Relaxed structures from a DFT study of gaseous Co(CO)(NO); name: carbonyl(nitrosyl)cobalt

They can include metastable forms and fragments. An ion may have rearranged or come apart. Learned potentials proposed many of the starting structures.

The neutral form of Co(CO)(NO) (1 C, 1 Co, 1 N and 2 O atoms, singlet), relaxed in ωB97X-D3(BJ):
5
pbc="F F F"
Co -0.354 0.522 -0.448
C -1.051 -1.134 -0.543
O -1.398 -2.216 -0.514
N 0.946 1.229 0.427
O 1.858 1.599 1.078

The cation of Co(CO)(NO) (1 C, 1 Co, 1 N and 2 O atoms, charge +1, doublet), relaxed in ωB97X-D3(BJ):
5
pbc="F F F"
Co -0.213 0.346 -0.236
C -1.139 -1.35 -0.525
O -1.65 -2.332 -0.669
N 1.11 1.314 0.514
O 1.892 2.022 0.915

The anion of Co(CO)(NO) (1 C, 1 Co, 1 N and 2 O atoms, charge -1, doublet), relaxed in ωB97X-D3(BJ):
5
pbc="F F F"
Co -0.026 -0.029 -0.013
C -1.091 -1.255 -0.548
O -1.824 -2.097 -0.917
N 1.092 1.257 0.549
O 1.848 2.124 0.929
